Relaxed structures from a DFT study of these cases:
- the close-packed steps (A and B in turn) on the (0001) surface of Ti (P63/mmc); unreconstructed, one layer high, from the vicinal (01-19) surface with terraces 11.3 Å wide
- the (01-19) surface of Ti (P63/mmc); unreconstructed, vicinal to (0001)

They can include metastable forms, forms that only their symmetry keeps from distorting, and reference structures, such as a clean host or a free molecule. Many lattices were held, and may come from another functional.

A slab (70 Ti atoms), relaxed in PBEsol:
70
Lattice="2.8997 0 0 1.4499 23.0624 0 0 0 29.1" pbc="T T F"
Ti 2.9 10.306 6.287
Ti 1.45 21.14 6.283
Ti 1.45 0.507 6.626
Ti 1.45 12.62 6.657
Ti 2.9 3.156 7.065
Ti 2.9 15.239 7.167
Ti 1.45 5.701 7.519
Ti 1.45 17.749 7.589
Ti 2.9 8.209 8.076
Ti 2.9 20.138 8.267
Ti 1.45 10.605 8.544
Ti 1.45 22.595 8.666
Ti 2.9 13.158 8.901
Ti 1.45 1.959 8.998
Ti 1.45 15.61 9.42
Ti 2.9 4.446 9.464
Ti 1.45 6.893 10.003
Ti 2.9 18.015 9.956
Ti 2.9 9.32 10.649
Ti 1.45 20.47 10.652
Ti 1.45 11.819 11.095
Ti 2.9 22.944 11.071
Ti 2.9 2.341 11.483
Ti 2.9 14.273 11.574
Ti 1.45 4.802 11.972
Ti 1.45 16.721 12.089
Ti 2.9 7.245 12.506
Ti 2.9 19.152 12.643
Ti 1.45 9.721 13.038
Ti 1.45 21.639 13.148
Ti 2.9 12.173 13.487
Ti 1.45 1.063 13.571
Ti 2.9 3.531 14.033
Ti 1.45 14.632 13.985
Ti 2.9 17.077 14.527
Ti 1.45 5.985 14.573
Ti 2.9 8.43 15.115
Ti 1.45 19.531 15.067
Ti 2.9 21.999 15.529
Ti 1.45 10.89 15.613
Ti 2.9 1.424 15.952
Ti 2.9 13.341 16.062
Ti 1.45 3.91 16.457
Ti 1.45 15.818 16.594
Ti 2.9 6.341 17.011
Ti 2.9 18.26 17.128
Ti 1.45 8.789 17.526
Ti 1.45 20.721 17.617
Ti 1.45 0.119 18.029
Ti 2.9 11.244 18.005
Ti 2.9 2.593 18.448
Ti 1.45 13.743 18.451
Ti 1.45 5.047 19.144
Ti 2.9 16.17 19.097
Ti 1.45 18.616 19.636
Ti 2.9 7.453 19.68
Ti 2.9 21.104 20.102
Ti 1.45 9.904 20.199
Ti 2.9 0.468 20.434
Ti 2.9 12.457 20.556
Ti 1.45 2.924 20.833
Ti 1.45 14.853 21.024
Ti 2.9 5.314 21.511
Ti 2.9 17.361 21.581
Ti 1.45 7.824 21.933
Ti 1.45 19.906 22.035
Ti 2.9 10.442 22.443
Ti 2.9 22.555 22.474
Ti 2.9 1.922 22.817
Ti 1.45 12.756 22.813

A slab (50 Ti atoms), relaxed in PBEsol:
50
Lattice="2.8997 0 0 1.4499 23.0624 0 0 0 24.1" pbc="T T F"
Ti 1.45 10.388 6.255
Ti 1.45 22.571 6.302
Ti 1.45 1.827 6.634
Ti 2.9 12.817 6.598
Ti 1.45 15.496 7.059
Ti 2.9 4.472 7.159
Ti 2.9 18 7.547
Ti 1.45 6.973 7.578
Ti 1.45 20.497 8.105
Ti 2.9 9.365 8.237
Ti 1.45 11.831 8.63
Ti 2.9 22.893 8.556
Ti 2.9 2.389 8.867
Ti 2.9 14.267 8.962
Ti 1.45 4.841 9.42
Ti 1.45 16.748 9.499
Ti 2.9 7.246 9.946
Ti 2.9 19.183 10.039
Ti 1.45 9.693 10.632
Ti 1.45 21.605 10.69
Ti 2.9 12.189 11.022
Ti 1.45 1.048 11.06
Ti 1.45 14.67 11.471
Ti 2.9 3.528 11.569
Ti 2.9 17.1 12.015
Ti 1.45 5.963 12.085
Ti 1.45 19.534 12.531
Ti 2.9 8.393 12.629
Ti 2.9 22.014 13.04
Ti 1.45 10.873 13.078
Ti 2.9 1.458 13.41
Ti 2.9 13.369 13.468
Ti 1.45 3.879 14.061
Ti 1.45 15.816 14.154
Ti 2.9 6.315 14.601
Ti 2.9 18.221 14.68
Ti 1.45 8.795 15.138
Ti 1.45 20.673 15.233
Ti 1.45 0.17 15.544
Ti 2.9 11.232 15.47
Ti 1.45 13.697 15.863
Ti 2.9 2.566 15.995
Ti 2.9 16.09 16.522
Ti 1.45 5.063 16.553
Ti 1.45 18.59 16.941
Ti 2.9 7.566 17.041
Ti 1.45 10.245 17.502
Ti 2.9 21.235 17.466
Ti 2.9 0.492 17.798
Ti 2.9 12.675 17.845
